Relaxed structures from a DFT study of SiH3(NMe2) adsorbed on Si(111), with one H on each top Si atom

They can include metastable forms and reference structures, such as a clean host or a free molecule. Learned potentials proposed many of the starting structures, and made any amorphous part.

A slab (C2H27NSi55), relaxed in r2SCAN+rVV10 with the first 27 atoms held:
85
Lattice="11.531 0 0 -5.7655 9.9862 0 0 0 31" pbc="T T F"
H 1.922 1.11 5
H 5.766 1.11 5
H 9.609 1.11 5
H 0 4.438 5
H 3.844 4.438 5
H 7.687 4.438 5
H -1.922 7.767 5
H 1.922 7.767 5
H 5.766 7.767 5
Si 1.922 1.11 6.496
Si 5.766 1.11 6.496
Si 9.609 1.11 6.496
Si 0 4.438 6.496
Si 3.844 4.438 6.496
Si 7.687 4.438 6.496
Si -1.922 7.767 6.496
Si 1.922 7.767 6.496
Si 5.766 7.767 6.496
Si 0 0 7.28
Si 3.844 0 7.28
Si 7.687 0 7.28
Si -1.922 3.329 7.28
Si 1.922 3.329 7.28
Si 5.766 3.329 7.28
Si -3.844 6.657 7.28
Si 0 6.657 7.28
Si 3.844 6.657 7.28
Si 0 0 9.629
Si 3.845 -0.001 9.63
Si -1.922 3.329 9.627
Si 1.922 3.328 9.629
Si 5.765 3.329 9.629
Si -3.844 6.658 9.629
Si 0 6.658 9.629
Si 3.844 6.657 9.629
Si 1.921 9.985 9.63
Si 0 2.219 10.415
Si 3.844 2.219 10.418
Si 7.688 2.219 10.413
Si -1.921 5.547 10.413
Si 1.922 5.546 10.414
Si 5.766 5.547 10.417
Si -3.843 8.877 10.416
Si 0.001 8.876 10.422
Si 3.845 8.877 10.415
Si 0 2.219 12.766
Si 3.845 2.218 12.77
Si 7.688 2.219 12.762
Si -1.922 5.548 12.762
Si 1.923 5.545 12.765
Si 5.766 5.548 12.769
Si -3.843 8.877 12.768
Si 0 8.876 12.777
Si 3.846 8.876 12.766
Si 1.921 1.11 13.53
Si 5.769 1.111 13.529
Si 9.609 1.109 13.528
Si 0 4.439 13.527
Si 3.845 4.437 13.531
Si 7.69 4.437 13.527
Si -1.923 7.764 13.527
Si 1.926 7.764 13.524
Si 5.768 7.767 13.531
H 1.91 1.115 15.024
H 5.777 1.123 15.021
H 9.607 1.11 15.024
H -0.001 4.442 15.024
H 3.842 4.439 15.027
H 7.693 4.435 15.023
H -1.933 7.753 15.019
H 1.94 7.753 15.02
H 5.767 7.768 15.027
H 0.397 7.149 16.86
H 1.678 9.259 16.883
H 4.073 1.296 16.978
H -2.953 9.182 16.976
H 6.613 0.778 17.295
H -1.317 7.182 17.291
N -0.376 9.059 17.265
C -0.345 7.627 17.51
C 0.903 9.697 17.521
Si -1.825 9.933 17.58
H -0.083 7.385 18.551
H 1.228 9.584 18.567
H 3.629 0.132 19.031

A slab (C2H27NSi55), relaxed in r2SCAN+rVV10 with the first 27 atoms held:
85
Lattice="11.531 0 0 -5.7655 9.9862 0 0 0 31" pbc="T T F"
H 1.922 1.11 5
H 5.766 1.11 5
H 9.609 1.11 5
H 0 4.438 5
H 3.844 4.438 5
H 7.687 4.438 5
H -1.922 7.767 5
H 1.922 7.767 5
H 5.766 7.767 5
Si 1.922 1.11 6.496
Si 5.766 1.11 6.496
Si 9.609 1.11 6.496
Si 0 4.438 6.496
Si 3.844 4.438 6.496
Si 7.687 4.438 6.496
Si -1.922 7.767 6.496
Si 1.922 7.767 6.496
Si 5.766 7.767 6.496
Si 0 0 7.28
Si 3.844 0 7.28
Si 7.687 0 7.28
Si -1.922 3.329 7.28
Si 1.922 3.329 7.28
Si 5.766 3.329 7.28
Si -3.844 6.657 7.28
Si 0 6.657 7.28
Si 3.844 6.657 7.28
Si 0 0.001 9.628
Si 3.845 0 9.63
Si 7.687 0 9.629
Si -1.922 3.33 9.63
Si 1.921 3.329 9.63
Si 5.766 3.329 9.629
Si -3.844 6.659 9.628
Si 0.001 6.657 9.63
Si 3.844 6.657 9.628
Si 0 2.218 10.417
Si 3.844 2.219 10.417
Si 7.688 2.219 10.416
Si -1.923 5.549 10.415
Si 1.924 5.548 10.416
Si 5.767 5.548 10.414
Si -3.844 8.878 10.414
Si 0.001 8.876 10.418
Si 3.844 8.876 10.414
Si -0.001 2.222 12.769
Si 3.845 2.22 12.77
Si 7.687 2.22 12.767
Si -1.921 5.549 12.765
Si 1.922 5.547 12.768
Si 5.77 5.548 12.765
Si -3.843 8.878 12.765
Si 0.001 8.875 12.771
Si 3.844 8.875 12.765
Si 1.921 1.11 13.529
Si 5.767 1.109 13.531
Si 9.609 1.107 13.527
Si -0.001 4.441 13.528
Si 3.848 4.441 13.527
Si 7.691 4.438 13.53
Si -1.923 7.768 13.53
Si 1.924 7.765 13.531
Si 5.768 7.767 13.528
H 1.922 1.106 15.027
H 5.768 1.11 15.027
H 9.603 1.101 15.023
H 3.861 4.444 15.023
H 7.691 4.436 15.026
H -0.016 4.46 15.024
H -1.93 7.773 15.024
H 1.93 7.765 15.027
H 5.768 7.767 15.024
H 1.865 3.65 16.531
H -0.234 2.438 16.581
H 0.011 6.896 17.041
H -2.108 5.667 17.109
H 1.971 5.25 17.279
C -0.56 3.043 17.437
H -1.643 3.158 17.371
N 0.09 4.335 17.412
C 1.534 4.256 17.386
Si -0.75 5.8 17.696
H 1.943 3.796 18.296
H -0.329 2.477 18.35
H -0.919 6.175 19.132

A slab (C2H27NSi55), relaxed in r2SCAN+rVV10 with the first 27 atoms held:
85
Lattice="11.531 0 0 -5.7655 9.9862 0 0 0 31" pbc="T T F"
H 1.922 1.11 5
H 5.766 1.11 5
H 9.609 1.11 5
H 0 4.438 5
H 3.844 4.438 5
H 7.687 4.438 5
H -1.922 7.767 5
H 1.922 7.767 5
H 5.766 7.767 5
Si 1.922 1.11 6.496
Si 5.766 1.11 6.496
Si 9.609 1.11 6.496
Si 0 4.438 6.496
Si 3.844 4.438 6.496
Si 7.687 4.438 6.496
Si -1.922 7.767 6.496
Si 1.922 7.767 6.496
Si 5.766 7.767 6.496
Si 0 0 7.28
Si 3.844 0 7.28
Si 7.687 0 7.28
Si -1.922 3.329 7.28
Si 1.922 3.329 7.28
Si 5.766 3.329 7.28
Si -3.844 6.657 7.28
Si 0 6.657 7.28
Si 3.844 6.657 7.28
Si 0 0 9.629
Si 3.844 0.001 9.63
Si 7.687 0 9.63
Si -1.921 3.329 9.628
Si 1.923 3.33 9.627
Si 5.766 3.329 9.63
Si -3.844 6.657 9.629
Si 0 6.658 9.628
Si 3.845 6.658 9.63
Si 0.002 2.22 10.414
Si 3.843 2.22 10.415
Si 7.69 2.219 10.416
Si -1.921 5.547 10.415
Si 1.922 5.549 10.414
Si 5.767 5.547 10.418
Si -3.843 8.876 10.415
Si 0 8.875 10.418
Si 3.844 8.877 10.417
Si 0.005 2.22 12.764
Si 3.845 2.22 12.766
Si 7.688 2.218 12.767
Si -1.921 5.546 12.766
Si 1.923 5.549 12.765
Si 5.767 5.546 12.771
Si -3.843 8.877 12.767
Si -0.001 8.879 12.77
Si 3.845 8.877 12.77
Si 1.926 1.109 13.53
Si 5.766 1.112 13.527
Si 9.614 1.112 13.526
Si 0.002 4.438 13.528
Si 3.843 4.439 13.53
Si 7.69 4.436 13.531
Si -1.922 7.764 13.527
Si 1.922 7.767 13.529
Si 5.768 7.766 13.531
H 1.923 1.106 15.025
H 5.756 1.131 15.023
H 9.627 1.117 15.022
H 0.003 4.437 15.024
H 3.837 4.445 15.025
H 7.695 4.434 15.027
H -1.929 7.757 15.023
H 1.924 7.763 15.026
H 5.769 7.768 15.027
H 7.667 0.351 16.539
H -0.167 9.08 16.555
H 3.659 2.281 17.037
H 5.755 3.549 17.058
H 7.732 1.946 17.302
H -1.602 9.76 17.336
C 7.316 0.941 17.397
N 5.871 0.989 17.411
C -0.517 9.669 17.414
Si 4.992 2.434 17.676
H 7.728 0.483 18.305
H -0.285 9.098 18.324
H 4.759 2.791 19.107
